Relaxed point defects in SiGe3Nb8Te16 (P-1)

Each is one defect in a periodic cell, named by the atoms that it adds and removes. Nearby atoms may have rearranged, and its site needn't be the most stable one. Unless it was free, the lattice is the bulk crystal's, which may come from another functional.

One Ge vacancy (Ge5Nb16Si2Te32, charge -4), relaxed in r2SCAN+rVV10:
55
Lattice="-5.7107 -10.0568 0.0038 -5.6877 2.4452 -9.7781 3.6811 -7.5858 -9.7774" pbc="T T T"
Te -6.413 -13.153 -18.308
Te -4.243 -7.067 -17.062
Nb -2.734 -4.662 -16.86
Te -0.572 -6.387 -16.198
Nb -2.218 -8.851 -15.815
Te -7.346 -12.759 -15.082
Ge -2.936 -6.343 -14.676
Te -4.376 -9.92 -14.244
Te -8.36 -9.466 -13.461
Nb -3.634 -3.921 -13.549
Te -0.723 -9.26 -13.4
Te -5.302 -6.366 -13.138
Nb -3.137 -8.065 -12.474
Te -1.623 -5.681 -12.266
Te -4.237 -13.313 -12.166
Te -6.03 -3.279 -12.225
Nb -2.758 -10.885 -11.937
Nb -4.609 -0.827 -11.886
Te -2.433 -2.618 -11.373
Te -0.597 -12.638 -11.303
Te -5.157 -9.664 -11.014
Nb -2.219 -15.14 -10.922
Nb -4.05 -5.102 -10.926
Te -9.075 -9.009 -10.186
Te -1.538 -9.013 -10.175
Ge -2.95 -12.613 -9.762
Si -3.858 -7.599 -9.779
Ge -4.767 -2.585 -9.797
Te -6.178 -6.186 -9.383
Te 1.358 -6.189 -9.372
Nb -3.666 -10.096 -8.632
Nb -5.498 -0.058 -8.637
Te -2.558 -5.534 -8.543
Te -7.121 -2.561 -8.256
Te -5.285 -12.581 -8.186
Nb -3.108 -14.371 -7.672
Nb -4.958 -4.313 -7.622
Te -3.48 -1.886 -7.394
Te -1.687 -11.92 -7.334
Te -6.093 -9.517 -7.292
Nb -4.579 -7.133 -7.084
Te -2.414 -8.832 -6.422
Te -6.994 -5.938 -6.159
Te 0.642 -5.731 -6.097
Nb -4.082 -11.277 -6.01
Te -3.341 -5.278 -5.315
Ge -4.778 -8.855 -4.883
Ge -5.699 -3.806 -4.891
Te -0.37 -2.438 -4.478
Nb -5.499 -6.347 -3.744
Te -7.144 -8.811 -3.362
Nb -4.983 -10.535 -2.698
Te -3.474 -8.131 -2.496
Te -1.303 -2.044 -1.25
Si 0 0 -0.003

One Ge vacancy (Ge5Nb16Si2Te32, charge -3, atomic moments summing to 0.8 μB), relaxed in r2SCAN+rVV10:
55
Lattice="-5.7107 -10.0568 0.0038 -5.6877 2.4452 -9.7781 3.6811 -7.5858 -9.7774" pbc="T T T"
Te -6.422 -13.152 -18.313
Te -4.242 -7.083 -17.06
Nb -2.735 -4.674 -16.859
Te -0.574 -6.404 -16.193
Nb -2.217 -8.864 -15.814
Te -7.308 -12.792 -15.09
Ge -2.936 -6.355 -14.682
Te -4.379 -9.922 -14.246
Nb -3.633 -3.912 -13.573
Te -8.332 -9.412 -13.433
Te -0.726 -9.26 -13.398
Te -5.293 -6.359 -13.145
Nb -3.14 -8.078 -12.47
Te -1.631 -5.683 -12.278
Te -4.239 -13.306 -12.157
Te -6.032 -3.254 -12.231
Nb -2.761 -10.881 -11.939
Nb -4.601 -0.809 -11.913
Te -2.433 -2.591 -11.382
Te -0.6 -12.629 -11.293
Te -5.159 -9.67 -11.003
Nb -2.219 -15.134 -10.926
Nb -4.05 -5.085 -10.937
Te -9.081 -9.008 -10.18
Te -1.544 -9.02 -10.166
Ge -2.95 -12.624 -9.751
Si -3.859 -7.599 -9.78
Ge -4.766 -2.573 -9.808
Te -6.173 -6.178 -9.393
Te 1.365 -6.19 -9.38
Nb -3.667 -10.113 -8.621
Te -2.557 -5.529 -8.556
Nb -5.498 -0.064 -8.633
Te -7.116 -2.569 -8.266
Te -5.284 -12.606 -8.176
Nb -3.116 -14.389 -7.645
Nb -4.955 -4.317 -7.62
Te -3.478 -1.891 -7.403
Te -1.685 -11.944 -7.327
Te -6.086 -9.515 -7.28
Nb -4.577 -7.12 -7.09
Te -2.423 -8.839 -6.413
Te -6.991 -5.939 -6.16
Te 0.616 -5.789 -6.127
Nb -4.084 -11.286 -5.985
Te -3.338 -5.277 -5.314
Ge -4.78 -8.842 -4.877
Ge -5.699 -3.806 -4.891
Te -0.408 -2.407 -4.468
Nb -5.499 -6.334 -3.745
Te -7.142 -8.795 -3.366
Nb -4.98 -10.524 -2.7
Te -3.475 -8.115 -2.499
Te -1.294 -2.045 -1.246
Si -5.71 -10.057 0

One Nb vacancy (Ge6Nb15Si2Te32, charge -1), relaxed in r2SCAN+rVV10:
55
Lattice="-5.7107 -10.0568 0.0038 -5.6877 2.4452 -9.7781 3.6811 -7.5858 -9.7774" pbc="T T T"
Te -6.35 -13.28 -18.367
Te -4.198 -7.012 -17.066
Nb -2.755 -4.5 -16.87
Te -0.618 -6.353 -16.224
Nb -2.211 -8.838 -15.812
Te -7.188 -12.878 -15.015
Ge -2.022 -11.371 -14.657
Ge -2.932 -6.328 -14.684
Te -4.373 -9.891 -14.259
Nb -3.645 -3.889 -13.547
Te -8.28 -9.28 -13.379
Te -0.729 -9.24 -13.4
Te -5.282 -6.358 -13.14
Nb -3.132 -8.074 -12.469
Te -1.625 -5.682 -12.278
Te -6.058 -3.276 -12.163
Te -4.224 -13.289 -12.15
Nb -2.759 -10.885 -11.951
Nb -4.581 -0.851 -11.97
Te -0.626 -12.625 -11.296
Te -2.426 -2.603 -11.311
Te -5.145 -9.667 -11.007
Nb -2.22 -15.159 -10.901
Nb -4.036 -5.103 -10.938
Te -9.075 -9.074 -10.188
Te -1.555 -9.035 -10.163
Si -3.854 -7.603 -9.769
Ge -4.768 -2.573 -9.787
Ge -2.952 -12.75 -9.657
Te 1.392 -6.295 -9.436
Te -6.159 -6.177 -9.392
Nb -5.496 -0.054 -8.653
Nb -3.686 -10.098 -8.605
Te -2.563 -5.538 -8.546
Te -5.239 -12.565 -8.291
Te -7.118 -2.547 -8.246
Nb -4.959 -4.306 -7.601
Te -1.707 -11.932 -7.449
Te -3.477 -1.878 -7.39
Te -6.091 -9.524 -7.257
Nb -4.588 -7.116 -7.066
Te -2.443 -8.865 -6.397
Te -6.988 -5.918 -6.157
Te 0.506 -5.94 -6.114
Nb -4.078 -11.357 -6.008
Te -3.35 -5.273 -5.307
Ge -3.826 -13.893 -5.055
Ge -4.785 -8.836 -4.885
Te -0.518 -2.32 -4.452
Nb -5.513 -6.3 -3.726
Te -7.133 -8.777 -3.368
Nb -4.991 -10.54 -2.697
Te -3.498 -8.115 -2.512
Te -1.285 -2.108 -1.25
Si -5.701 -10.055 -0.025

One Nb vacancy (Ge6Nb15Si2Te32, charge -3), relaxed in r2SCAN+rVV10:
55
Lattice="-5.7107 -10.0568 0.0038 -5.6877 2.4452 -9.7781 3.6811 -7.5858 -9.7774" pbc="T T T"
Te -6.387 -13.233 -18.369
Te -4.205 -7.007 -17.062
Nb -2.766 -4.498 -16.858
Te -0.621 -6.343 -16.225
Nb -2.224 -8.828 -15.806
Te -7.19 -12.886 -15.011
Ge -2.022 -11.374 -14.662
Ge -2.932 -6.33 -14.669
Te -4.379 -9.901 -14.247
Nb -3.638 -3.896 -13.533
Te -8.272 -9.268 -13.372
Te -0.73 -9.241 -13.392
Te -5.281 -6.363 -13.121
Nb -3.133 -8.087 -12.454
Te -1.627 -5.685 -12.259
Te -4.24 -13.29 -12.207
Te -6.058 -3.266 -12.16
Nb -4.582 -0.836 -11.967
Nb -2.755 -10.904 -11.941
Te -0.59 -12.617 -11.336
Te -2.424 -2.589 -11.304
Nb -2.216 -15.098 -10.966
Te -5.148 -9.682 -10.993
Nb -4.041 -5.092 -10.923
Te -9.081 -9.05 -10.182
Te -1.547 -9.04 -10.151
Si -2.028 -17.592 -9.805
Si -3.849 -7.621 -9.767
Ge -4.77 -2.563 -9.788
Ge -2.945 -12.833 -9.626
Te 1.4 -6.259 -9.42
Te -6.166 -6.184 -9.395
Nb -3.675 -10.128 -8.6
Nb -5.499 -0.052 -8.647
Te -2.553 -5.533 -8.55
Te -5.244 -12.597 -8.298
Te -7.126 -2.544 -8.246
Nb -4.957 -4.308 -7.618
Te -1.685 -11.955 -7.45
Te -3.484 -1.866 -7.382
Te -6.08 -9.552 -7.26
Nb -4.58 -7.122 -7.087
Te -2.434 -8.888 -6.396
Te -6.986 -5.923 -6.178
Te 0.499 -5.958 -6.085
Nb -4.076 -11.351 -5.997
Te -3.343 -5.271 -5.33
Ge -3.836 -13.884 -5.043
Ge -4.786 -8.836 -4.892
Te -0.532 -2.315 -4.449
Nb -5.497 -6.32 -3.768
Te -7.144 -8.782 -3.38
Nb -4.994 -10.531 -2.689
Te -3.487 -8.115 -2.519
Te -1.287 -2.09 -1.246

One Nb vacancy (Ge6Nb15Si2Te32, charge -2, atomic moments summing to 0.8 μB), relaxed in r2SCAN+rVV10:
55
Lattice="-5.7107 -10.0568 0.0038 -5.6877 2.4452 -9.7781 3.6811 -7.5858 -9.7774" pbc="T T T"
Te -6.368 -13.259 -18.363
Te -4.202 -7.009 -17.064
Nb -2.765 -4.497 -16.86
Te -0.62 -6.345 -16.226
Nb -2.217 -8.831 -15.81
Te -7.188 -12.885 -15.006
Ge -2.021 -11.371 -14.662
Ge -2.932 -6.328 -14.675
Te -4.375 -9.894 -14.256
Nb -3.644 -3.892 -13.537
Te -8.277 -9.274 -13.375
Te -0.727 -9.238 -13.399
Te -5.283 -6.361 -13.132
Nb -3.131 -8.08 -12.464
Te -1.626 -5.682 -12.269
Te -4.225 -13.285 -12.178
Te -6.06 -3.27 -12.159
Nb -2.754 -10.892 -11.95
Nb -4.582 -0.844 -11.967
Te -0.612 -12.62 -11.319
Te -2.425 -2.595 -11.306
Te -5.145 -9.674 -11.002
Nb -2.216 -15.135 -10.934
Nb -4.039 -5.098 -10.931
Te -9.077 -9.062 -10.185
Te -1.551 -9.037 -10.157
Si -3.851 -7.614 -9.769
Ge -4.768 -2.568 -9.787
Ge -2.946 -12.804 -9.636
Te 1.392 -6.28 -9.428
Te -6.163 -6.182 -9.395
Nb -5.498 -0.053 -8.651
Nb -3.681 -10.111 -8.601
Te -2.557 -5.535 -8.549
Te -5.239 -12.578 -8.296
Te -7.122 -2.546 -8.246
Nb -4.957 -4.308 -7.612
Te -1.696 -11.94 -7.452
Te -3.481 -1.872 -7.385
Te -6.086 -9.538 -7.258
Nb -4.584 -7.119 -7.078
Te -2.439 -8.875 -6.395
Te -6.986 -5.92 -6.169
Te 0.498 -5.949 -6.094
Nb -4.076 -11.354 -6.002
Te -3.346 -5.272 -5.322
Ge -3.83 -13.89 -5.048
Ge -4.787 -8.835 -4.888
Te -0.524 -2.32 -4.451
Nb -5.505 -6.306 -3.747
Te -7.14 -8.781 -3.376
Nb -4.994 -10.537 -2.692
Te -3.492 -8.117 -2.517
Te -1.288 -2.101 -1.248
Si -5.707 -10.03 -0.022

One Si vacancy (Ge6Nb16SiTe32, charge -4), relaxed in r2SCAN+rVV10:
55
Lattice="-5.7107 -10.0568 0.0038 -5.6877 2.4452 -9.7781 3.6811 -7.5858 -9.7774" pbc="T T T"
Te -6.511 -13.276 -18.372
Te -4.192 -7.099 -17.105
Nb -2.758 -4.646 -16.794
Te -0.586 -6.437 -16.252
Nb -2.217 -8.892 -15.795
Te -7.189 -12.864 -15.099
Ge -2.927 -6.378 -14.689
Te -4.382 -9.916 -14.234
Nb -3.651 -3.865 -13.542
Te -8.253 -9.292 -13.377
Te -0.723 -9.254 -13.382
Te -5.288 -6.335 -13.153
Nb -3.135 -8.065 -12.474
Te -1.633 -5.659 -12.292
Te -4.25 -13.277 -12.189
Te -6.077 -3.262 -12.178
Nb -4.588 -0.842 -11.952
Nb -2.756 -10.878 -11.938
Te -0.582 -12.594 -11.316
Te -2.421 -2.582 -11.317
Te -5.158 -9.658 -10.998
Nb -2.24 -15.057 -10.909
Nb -4.049 -5.073 -10.941
Te -9.204 -8.952 -10.165
Te -1.544 -9.007 -10.162
Ge -2.941 -12.641 -9.767
Si -3.858 -7.6 -9.777
Ge -4.776 -2.559 -9.788
Te -6.173 -6.192 -9.392
Te 1.485 -6.247 -9.389
Nb -3.668 -10.126 -8.614
Te -2.558 -5.542 -8.556
Nb -5.478 -0.142 -8.646
Te -5.297 -12.617 -8.238
Te -7.134 -2.606 -8.238
Nb -3.129 -14.358 -7.603
Nb -4.96 -4.321 -7.616
Te -1.641 -11.938 -7.377
Te -3.468 -1.922 -7.367
Te -6.083 -9.541 -7.263
Nb -4.582 -7.135 -7.081
Te -2.43 -8.864 -6.402
Te -6.994 -5.945 -6.173
Te 0.535 -5.907 -6.177
Nb -4.066 -11.334 -6.012
Te -3.334 -5.284 -5.32
Ge -4.79 -8.821 -4.866
Ge -5.699 -3.807 -4.889
Ge 1.84 -3.794 -4.89
Te -0.528 -2.335 -4.456
Nb -5.5 -6.307 -3.76
Te -7.131 -8.761 -3.303
Nb -4.96 -10.553 -2.761
Te -3.526 -8.1 -2.449
Te -1.207 -1.925 -1.184

One Si vacancy (Ge6Nb16SiTe32, charge -3, atomic moments summing to 0.8 μB), relaxed in r2SCAN+rVV10:
55
Lattice="-5.7107 -10.0568 0.0038 -5.6877 2.4452 -9.7781 3.6811 -7.5858 -9.7774" pbc="T T T"
Te -6.48 -13.212 -18.342
Te -4.193 -7.07 -17.118
Nb -2.749 -4.626 -16.826
Te -0.588 -6.409 -16.268
Nb -2.217 -8.876 -15.81
Te -7.196 -12.863 -15.092
Ge -2.925 -6.368 -14.702
Te -4.378 -9.907 -14.247
Nb -3.65 -3.872 -13.54
Te -8.26 -9.292 -13.383
Te -0.72 -9.248 -13.399
Te -5.282 -6.344 -13.164
Nb -3.13 -8.069 -12.479
Te -1.63 -5.664 -12.301
Te -4.242 -13.276 -12.174
Te -6.075 -3.279 -12.179
Nb -4.588 -0.856 -11.952
Nb -2.751 -10.868 -11.949
Te -0.589 -12.601 -11.305
Te -2.422 -2.599 -11.315
Te -5.152 -9.659 -11.001
Nb -2.241 -15.06 -10.881
Nb -4.049 -5.087 -10.942
Te -9.159 -8.992 -10.175
Te -1.541 -9.004 -10.165
Ge -2.942 -12.622 -9.759
Si -3.858 -7.599 -9.777
Ge -4.774 -2.577 -9.796
Te -6.175 -6.195 -9.389
Te 1.443 -6.208 -9.38
Nb -5.476 -0.139 -8.674
Nb -3.667 -10.112 -8.612
Te -2.565 -5.539 -8.553
Te -5.296 -12.6 -8.241
Te -7.128 -2.599 -8.249
Nb -3.129 -14.343 -7.603
Nb -4.966 -4.331 -7.605
Te -1.643 -11.921 -7.376
Te -3.475 -1.923 -7.381
Te -6.086 -9.535 -7.255
Nb -4.586 -7.13 -7.076
Te -2.435 -8.857 -6.39
Te -6.997 -5.951 -6.156
Te 0.543 -5.909 -6.173
Nb -4.068 -11.328 -6.015
Te -3.339 -5.292 -5.307
Ge -4.793 -8.832 -4.853
Ge -5.699 -3.807 -4.888
Ge 1.84 -3.794 -4.89
Te -0.522 -2.338 -4.463
Nb -5.5 -6.324 -3.745
Te -7.129 -8.79 -3.287
Nb -4.968 -10.574 -2.73
Te -3.525 -8.13 -2.437
Te -1.237 -1.987 -1.213

One interstitial Ge atom (Ge7Nb16Si2Te32, charge +4), loosely relaxed in r2SCAN+rVV10:
57
Lattice="-5.7107 -10.0568 0.0038 -5.6877 2.4452 -9.7781 3.6811 -7.5858 -9.7774" pbc="T T T"
Te -6.343 -13.169 -18.386
Te -4.239 -7.065 -17.055
Nb -2.713 -4.668 -16.902
Te -0.556 -6.392 -16.201
Nb -2.22 -8.856 -15.799
Te -6.994 -12.889 -15.228
Ge -2.881 -6.398 -14.664
Te -4.372 -9.902 -14.245
Ge -8.59 -11.495 -13.762
Te -8.176 -8.995 -13.457
Nb -3.612 -3.964 -13.521
Te -0.73 -9.257 -13.399
Te -5.284 -6.356 -13.134
Nb -3.119 -8.076 -12.474
Te -1.601 -5.661 -12.278
Te -4.229 -13.302 -12.169
Te -6.074 -3.274 -12.171
Nb -2.741 -10.876 -11.952
Nb -4.68 -0.813 -11.83
Te -0.561 -12.634 -11.337
Te -2.421 -2.605 -11.169
Te -5.143 -9.665 -11.018
Nb -2.215 -15.137 -10.935
Nb -4.046 -5.096 -10.937
Te -1.541 -9.014 -10.164
Te -9.085 -9.021 -10.143
Ge -2.866 -12.608 -9.828
Si -3.86 -7.599 -9.781
Ge -4.863 -2.588 -9.73
Te -6.18 -6.183 -9.398
Te 1.363 -6.178 -9.417
Nb -3.674 -10.101 -8.626
Nb -5.509 -0.061 -8.625
Te -2.577 -5.532 -8.542
Te -5.293 -12.593 -8.374
Te -7.164 -2.565 -8.222
Nb -3.043 -14.383 -7.728
Nb -4.982 -4.322 -7.608
Te -1.645 -11.923 -7.391
Te -3.493 -1.895 -7.392
Te -6.118 -9.537 -7.285
Nb -4.602 -7.121 -7.088
Te -2.435 -8.84 -6.428
Te -6.992 -5.944 -6.163
Te 0.454 -6.193 -6.105
Nb -4.106 -11.235 -6.042
Ge 0.931 -3.715 -5.734
Te -3.351 -5.295 -5.316
Ge -4.839 -8.802 -4.899
Ge -5.702 -3.807 -4.892
Te -0.718 -2.306 -4.344
Nb -5.502 -6.344 -3.761
Te -7.166 -8.807 -3.361
Nb -5.01 -10.53 -2.658
Te -3.483 -8.133 -2.504
Te -1.378 -2.029 -1.177
Si -0.003 0 -0.005

One interstitial Ge atom (Ge7Nb16Si2Te32, charge -2), relaxed in r2SCAN+rVV10:
57
Lattice="-5.7107 -10.0568 0.0038 -5.6877 2.4452 -9.7781 3.6811 -7.5858 -9.7774" pbc="T T T"
Te -6.384 -13.158 -18.318
Te -4.065 -10.795 -17.152
Te -4.194 -7.16 -17.1
Nb -2.722 -4.687 -16.866
Te -0.604 -6.438 -16.171
Nb -2.308 -8.952 -15.778
Te -7.154 -12.884 -15.104
Ge -9.497 -11.401 -14.663
Ge -2.966 -6.387 -14.672
Ge -1.984 -11.413 -14.594
Te -4.404 -9.916 -14.041
Nb -3.609 -3.856 -13.546
Te -8.187 -9.258 -13.412
Te -0.744 -9.241 -13.378
Te -5.288 -6.312 -13.126
Nb -3.136 -8.05 -12.405
Te -1.636 -5.64 -12.285
Te -6.049 -3.205 -12.211
Te -4.206 -13.32 -12.125
Nb -4.52 -0.81 -11.96
Nb -2.739 -10.861 -11.863
Te -0.573 -12.632 -11.303
Te -2.413 -2.594 -11.328
Nb -2.177 -15.145 -10.922
Te -5.148 -9.666 -10.939
Nb -4.05 -5.047 -10.941
Te -9.018 -9.002 -10.19
Te -1.506 -8.968 -10.13
Ge -2.916 -12.622 -9.757
Si -11.33 -7.592 -9.755
Si -3.83 -7.561 -9.754
Ge -4.857 -2.567 -9.76
Ge -7.305 -2.008 -9.56
Te -6.19 -6.215 -9.397
Te 1.393 -6.175 -9.391
Nb -5.48 -0.01 -8.679
Nb -3.63 -10.093 -8.596
Te -2.568 -5.518 -8.547
Te -5.26 -12.605 -8.241
Nb -3.091 -14.368 -7.616
Nb -5.133 -4.33 -7.601
Te -1.618 -11.918 -7.399
Te -3.601 -1.936 -7.383
Te -6.044 -9.563 -7.236
Nb -4.55 -7.14 -7.07
Te -2.365 -8.839 -6.396
Te 0.569 -5.92 -6.184
Te -6.953 -6.148 -6.087
Nb -4.009 -11.323 -6.023
Te -3.339 -5.253 -5.331
Ge -4.698 -8.812 -4.879
Te -0.459 -2.3 -4.487
Nb -5.472 -6.348 -3.729
Te -7.094 -8.799 -3.36
Nb -4.9 -10.499 -2.726
Te -3.407 -8.085 -2.5
Te -1.245 -1.942 -1.326

One interstitial Ge atom (Ge7Nb16Si2Te32, charge -1, atomic moments summing to 0.7 μB), relaxed in r2SCAN+rVV10:
57
Lattice="-5.7107 -10.0568 0.0038 -5.6877 2.4452 -9.7781 3.6811 -7.5858 -9.7774" pbc="T T T"
Te -6.39 -13.158 -18.309
Te -4.03 -10.805 -17.208
Te -4.185 -7.168 -17.114
Nb -2.726 -4.691 -16.855
Te -0.598 -6.435 -16.161
Nb -2.296 -8.945 -15.791
Te -7.167 -12.899 -15.085
Ge -9.503 -11.402 -14.662
Ge -2.967 -6.386 -14.667
Te -4.405 -9.91 -14.081
Nb -3.633 -3.854 -13.531
Te -8.183 -9.261 -13.421
Te -0.747 -9.236 -13.389
Te -5.302 -6.308 -13.131
Nb -3.142 -8.055 -12.421
Te -1.651 -5.639 -12.285
Te -6.07 -3.193 -12.175
Te -4.21 -13.322 -12.132
Nb -4.52 -0.795 -11.964
Nb -2.746 -10.867 -11.883
Te -0.588 -12.63 -11.307
Te -2.437 -2.602 -11.289
Nb -2.176 -15.139 -10.92
Te -5.147 -9.672 -10.948
Nb -4.075 -5.052 -10.93
Te -9.002 -9.002 -10.195
Te -1.517 -8.982 -10.144
Ge -2.925 -12.629 -9.757
Si -11.322 -7.587 -9.759
Si -3.847 -7.575 -9.757
Ge -4.826 -2.531 -9.729
Ge -7.339 -1.946 -9.595
Te -6.191 -6.216 -9.382
Te 1.401 -6.175 -9.39
Nb -5.447 -0.007 -8.678
Nb -3.629 -10.11 -8.604
Te -2.587 -5.511 -8.549
Te -5.264 -12.612 -8.239
Nb -3.095 -14.372 -7.608
Nb -5.094 -4.344 -7.572
Te -1.619 -11.93 -7.396
Te -3.572 -1.932 -7.364
Te -6.041 -9.563 -7.241
Nb -4.546 -7.143 -7.065
Te -2.362 -8.848 -6.406
Te 0.563 -5.922 -6.176
Te -6.949 -6.145 -6.08
Nb -4.01 -11.321 -6.026
Te -3.328 -5.268 -5.314
Ge -4.697 -8.816 -4.883
Ge -5.663 -3.833 -4.817
Te -0.457 -2.291 -4.494
Nb -5.468 -6.358 -3.729
Te -7.088 -8.799 -3.357
Nb -4.889 -10.496 -2.726
Te -3.406 -8.082 -2.494
Te -1.229 -1.93 -1.331

One interstitial Nb atom (Ge6Nb17Si2Te32, charge +1, atomic moments summing to 1.7 μB), loosely relaxed in r2SCAN+rVV10:
57
Lattice="-5.7107 -10.0568 0.0038 -5.6877 2.4452 -9.7781 3.6811 -7.5858 -9.7774" pbc="T T T"
Te -6.352 -13.136 -18.349
Te -4.205 -7.061 -17.047
Nb -2.682 -4.659 -16.818
Te -0.553 -6.381 -16.047
Nb -2.181 -8.855 -15.803
Te -7.174 -12.845 -15.052
Ge -3.842 -1.352 -14.663
Ge -3.032 -6.362 -14.631
Te -4.354 -9.922 -14.262
Nb -3.644 -3.861 -13.523
Te -8.265 -9.267 -13.425
Te -0.709 -9.237 -13.36
Te -5.329 -6.34 -13.199
Nb -3.153 -8.081 -12.476
Te -1.638 -5.674 -12.287
Te -6.078 -3.269 -12.176
Te -4.239 -13.313 -12.131
Nb -2.758 -10.886 -11.93
Nb -4.578 -0.87 -11.937
Te -0.587 -12.634 -11.313
Te -2.398 -2.617 -11.297
Te -5.167 -9.687 -11.038
Nb -4.066 -5.09 -10.96
Nb -2.185 -15.134 -10.939
Te -9.012 -9.039 -10.242
Te -1.567 -9.005 -10.146
Ge -2.922 -12.643 -9.764
Si -3.869 -7.621 -9.799
Ge -4.751 -2.559 -9.781
Te 1.413 -6.193 -9.37
Te -6.209 -6.062 -9.427
Nb -3.697 -10.15 -8.654
Te -2.612 -5.544 -8.553
Nb -5.435 -0.01 -8.594
Te -7.103 -2.499 -8.258
Te -5.285 -12.677 -8.244
Nb -8.007 -7.681 -7.978
Nb -3.095 -14.362 -7.587
Nb -4.979 -4.286 -7.609
Te -1.647 -11.913 -7.368
Te -3.449 -1.888 -7.397
Te -6.12 -9.616 -7.326
Nb -4.691 -7.135 -7.141
Te -2.508 -8.854 -6.452
Te 0.574 -5.932 -6.175
Te -7.066 -5.802 -6.107
Nb -4.092 -11.351 -6.027
Te -3.365 -5.33 -5.344
Ge -4.824 -8.817 -4.889
Ge -5.608 -3.738 -4.836
Te -0.527 -2.348 -4.447
Nb -5.527 -6.334 -3.745
Te -7.16 -8.801 -3.33
Nb -4.99 -10.528 -2.695
Te -3.48 -8.116 -2.559
Te -1.273 -2.084 -1.207
Si -0.015 -0.006 -0.027

One interstitial Nb atom (Ge6Nb17Si2Te32, charge +3, atomic moments summing to 1.7 μB), loosely relaxed in r2SCAN+rVV10:
57
Lattice="-5.7107 -10.0568 0.0038 -5.6877 2.4452 -9.7781 3.6811 -7.5858 -9.7774" pbc="T T T"
Te -6.355 -13.119 -18.361
Te -4.18 -7.054 -17.057
Nb -2.671 -4.653 -16.823
Te -0.543 -6.387 -16.037
Nb -2.168 -8.852 -15.793
Te -7.176 -12.849 -15.043
Ge -3.84 -1.354 -14.664
Ge -1.935 -11.316 -14.602
Ge -3.028 -6.356 -14.628
Te -4.355 -9.908 -14.278
Nb -3.636 -3.863 -13.513
Te -8.257 -9.258 -13.448
Te -0.705 -9.246 -13.35
Te -5.324 -6.333 -13.187
Nb -3.153 -8.082 -12.478
Te -1.644 -5.679 -12.274
Te -6.063 -3.247 -12.161
Te -4.257 -13.315 -12.131
Nb -2.778 -10.883 -11.937
Nb -4.553 -0.86 -11.948
Te -0.601 -12.629 -11.311
Te -2.396 -2.612 -11.291
Te -5.178 -9.683 -11.043
Nb -4.064 -5.088 -10.951
Nb -2.197 -15.129 -10.939
Te -9.041 -9.029 -10.251
Te -1.573 -9.011 -10.148
Ge -2.934 -12.635 -9.774
Si -3.859 -7.629 -9.801
Si 3.638 -7.582 -9.8
Ge -4.734 -2.563 -9.764
Te 1.402 -6.184 -9.365
Te -6.199 -6.078 -9.422
Nb -3.708 -10.147 -8.655
Nb -5.411 -0.024 -8.596
Te -2.612 -5.566 -8.543
Te -5.282 -12.691 -8.253
Te -7.088 -2.495 -8.246
Nb -8.048 -7.671 -8.011
Nb -3.086 -14.368 -7.583
Nb -4.979 -4.299 -7.603
Te -1.657 -11.914 -7.386
Te -3.437 -1.91 -7.374
Te -6.13 -9.614 -7.339
Nb -4.698 -7.144 -7.127
Te -2.513 -8.864 -6.45
Te 0.586 -5.932 -6.163
Te -7.039 -5.828 -6.121
Nb -4.099 -11.353 -6.032
Te -3.38 -5.332 -5.338
Ge -4.825 -8.828 -4.886
Te -0.521 -2.345 -4.445
Nb -5.545 -6.328 -3.754
Te -7.157 -8.802 -3.336
Nb -4.973 -10.529 -2.705
Te -3.489 -8.095 -2.575
Te -1.252 -2.084 -1.202

One interstitial Nb atom (Ge6Nb17Si2Te32, charge -1, atomic moments summing to 1.7 μB), loosely relaxed in r2SCAN+rVV10:
57
Lattice="-5.7107 -10.0568 0.0038 -5.6877 2.4452 -9.7781 3.6811 -7.5858 -9.7774" pbc="T T T"
Te -6.421 -13.168 -18.339
Te -4.316 -7.075 -16.884
Nb -2.743 -4.666 -16.858
Te -0.571 -6.414 -16.25
Nb -2.215 -8.873 -15.766
Te -7.183 -12.865 -15.108
Ge -9.532 -11.395 -14.683
Ge -2.824 -6.34 -14.6
Te -4.359 -9.937 -14.175
Nb -3.65 -3.846 -13.531
Te -8.261 -9.262 -13.374
Te -0.691 -9.247 -13.376
Te -5.259 -6.351 -13.151
Nb -3.106 -8.073 -12.45
Te -1.605 -5.627 -12.275
Te -4.224 -13.297 -12.181
Te -6.084 -3.288 -12.199
Nb -4.609 -0.861 -11.983
Nb -2.705 -10.873 -11.891
Te -0.56 -12.693 -11.306
Te -2.445 -2.566 -11.3
Te -5.141 -9.664 -10.999
Nb -2.228 -15.165 -10.942
Nb -4.047 -5.091 -10.934
Te -9.156 -9.045 -10.181
Te -1.494 -8.892 -10.113
Ge -3.004 -12.645 -9.8
Si -3.92 -7.572 -9.766
Si 3.646 -7.589 -9.756
Ge -4.796 -2.588 -9.804
Nb 0.462 -10.877 -9.403
Te -6.193 -6.226 -9.4
Te 1.338 -6.17 -9.384
Nb -3.635 -10.069 -8.617
Nb -5.621 -0.09 -8.646
Te -2.55 -5.511 -8.549
Te -5.279 -12.599 -8.259
Te -7.158 -2.618 -8.142
Nb -3.118 -14.365 -7.633
Nb -4.966 -4.342 -7.648
Te -1.579 -11.946 -7.45
Te -3.521 -1.877 -7.417
Te -6.051 -9.547 -7.277
Nb -4.554 -7.126 -7.071
Te -2.395 -8.857 -6.38
Te -6.978 -5.959 -6.176
Te 0.55 -5.912 -6.17
Nb -4.032 -11.327 -6.045
Te -3.318 -5.251 -5.332
Ge -4.767 -8.828 -4.894
Ge -5.669 -3.8 -4.882
Te -0.52 -2.323 -4.535
Nb -5.492 -6.31 -3.771
Te -7.154 -8.774 -3.41
Nb -5.024 -10.527 -2.732
Te -3.485 -8.152 -2.515
Te -1.349 -2.091 -1.322
